Relaxed surfaces of SiMo4O8 (F-43m)

Miller indices refer to the conventional cell with roughly a = 8.1 Å. A slab's termination, or an adsorbate's site, needn't be the most stable one. Unless it was free, the lattice is the bulk crystal's, which may come from another functional.

A (100) slab (12 Mo, 24 O and 3 Si atoms), relaxed in r2SCAN:
39
Lattice="5.8259 0 0 0 5.8259 0 0 0 25.0295" pbc="T T F"
O 0 1.532 7.227
O 0 4.293 7.227
Mo 1.279 0 7.582
Mo 4.547 0 7.582
O 2.913 1.502 7.556
O 2.913 4.323 7.556
Si 2.913 2.913 8.399
Mo 0 1.273 9.284
Mo 0 4.553 9.284
O 1.536 2.913 9.379
O 4.29 2.913 9.379
O 1.559 0 9.525
O 4.267 0 9.525
O 2.913 1.351 11.408
O 2.913 4.475 11.408
O 0 1.354 11.546
O 0 4.472 11.546
Mo 1.662 2.913 11.63
Mo 4.163 2.913 11.63
Si 0 0 12.515
Mo 2.913 1.662 13.4
Mo 2.913 4.163 13.4
O 1.354 0 13.483
O 4.472 0 13.483
O 1.351 2.913 13.622
O 4.475 2.913 13.622
O 0 1.559 15.505
O 0 4.267 15.505
Mo 1.273 0 15.746
Mo 4.553 0 15.746
O 2.913 1.536 15.651
O 2.913 4.29 15.651
Si 2.913 2.913 16.631
Mo 0 1.279 17.448
Mo 0 4.547 17.448
O 1.502 2.913 17.473
O 4.323 2.913 17.473
O 1.532 0 17.803
O 4.293 0 17.803

A (210) slab (24 Mo, 48 O and 6 Si atoms), relaxed in r2SCAN:
78
Lattice="8.239 0 0 -4.1195 9.2115 0 0 0 26.7572" pbc="T T F"
O 3.087 5.117 7.259
O -1.063 5.234 7.664
Mo 5.128 5.256 7.718
O -3.043 7.125 8.3
O 1.029 6.847 8.49
Mo 3.212 6.76 8.494
Si 0.021 5.557 8.813
O -1.101 8.727 9.1
O 5.229 4.044 9.236
Mo 3.225 4.4 9.179
O 1.028 4.327 9.273
O 3.099 8.69 9.449
Mo 0.89 8.743 9.497
Mo 5.025 5.964 10.043
O 5.201 1.461 10.052
Mo 3.195 1.15 10.243
O -0.971 6.004 10.154
O 0.992 1.246 10.279
O 3.006 6.019 10.313
Si 8.23 0.008 10.638
O -1.111 3.188 10.933
Mo -0.906 8.009 11.036
O -3.16 7.904 11.082
Mo 0.88 3.281 11.215
O 3.16 3.261 11.15
O 1.093 7.723 11.161
Mo 5.001 0.415 11.81
O 7.253 0.432 11.942
O 1.104 5.161 11.937
Mo -0.88 4.867 12.04
O 5.07 4.97 12.023
O 3.008 0.522 12.109
Si 4.111 3.677 12.448
Mo -0.881 2.489 12.822
O 3.019 6.891 12.843
O 1.103 2.196 12.916
O 5.07 2.387 12.884
O -0.959 6.955 13.012
Mo 5.005 6.986 13.15
Mo 0.886 4.068 13.607
O 3.16 4.099 13.746
O -3.016 8.857 13.841
O -1.1 4.163 13.915
Mo 3.239 8.565 13.936
O 0.95 8.667 13.873
Si -0.008 7.377 14.309
O 3.008 1.32 14.649
O 0.951 6.084 14.734
Mo 3.239 6.186 14.717
O 7.253 1.41 14.815
O 5.223 5.893 14.82
Mo 5.001 1.427 14.947
Mo -3.239 7.772 15.542
O 5.213 3.331 15.596
O -0.959 7.793 15.607
Mo 3.213 3.045 15.721
O 0.96 3.15 15.675
O 3.008 7.866 15.824
Si -0.009 1.834 16.12
O -1.114 5.035 16.444
O 0.992 0.596 16.478
Mo 3.195 0.693 16.514
O 3.148 5.05 16.603
O 5.201 0.381 16.705
Mo 0.906 5.09 16.714
Mo 5.01 2.311 17.261
O -1.021 2.363 17.308
O 5.148 6.727 17.484
O 1.109 7.01 17.521
Mo -0.895 6.654 17.579
O 3.018 2.327 17.657
Si 4.141 5.497 17.944
O 5.148 4.207 18.267
Mo -0.908 4.294 18.264
O 1.077 3.929 18.457
Mo 1.009 5.798 19.039
O 3.057 5.82 19.093
O -1.033 5.937 19.498

A (110) slab (16 Mo, 32 O and 4 Si atoms), relaxed in r2SCAN:
52
Lattice="5.8259 0 0 0 8.239 0 0 0 26.4449" pbc="T T F"
O 0 5.157 7.261
O 0 1.076 7.702
Mo 0 3.109 7.743
O 1.595 3.029 8.857
O 4.231 3.029 8.857
Mo 1.248 5.041 8.883
Mo 4.578 5.041 8.883
Si 0 8.225 8.896
O 1.322 7.226 8.966
O 4.504 7.226 8.966
O 2.913 1.105 10.176
Mo 0 3.234 10.165
O 0 0.983 10.308
O 2.913 5.091 10.422
O 0 5.242 10.433
Mo 2.913 7.357 10.464
O 1.357 7.14 11.749
O 4.469 7.14 11.749
Mo 1.66 0.885 11.75
Mo 4.166 0.885 11.75
O 1.555 3.17 11.769
O 4.271 3.17 11.769
Si 2.913 4.132 11.777
Mo 2.913 7.351 12.997
O 2.913 5.084 13.136
O 0 5.218 13.132
O 0 0.965 13.309
O 2.913 1.098 13.313
Mo 0 3.231 13.448
Si 0 0.013 14.668
O 1.556 3.021 14.696
O 4.269 3.021 14.696
Mo 1.253 5.004 14.695
Mo 4.573 5.004 14.695
O 1.358 7.29 14.676
O 4.468 7.29 14.676
O 0 0.971 16.023
O 2.913 1.122 16.012
Mo 0 3.237 15.981
O 2.913 5.103 16.137
O 0 5.224 16.269
Mo 2.913 7.354 16.28
O 1.591 3.106 17.479
O 4.235 3.106 17.479
Si 2.913 4.105 17.548
Mo 1.665 0.921 17.561
Mo 4.161 0.921 17.561
O 1.318 7.148 17.588
O 4.508 7.148 17.588
O 2.913 5.196 18.743
Mo 2.913 7.229 18.702
O 2.913 1.038 19.184
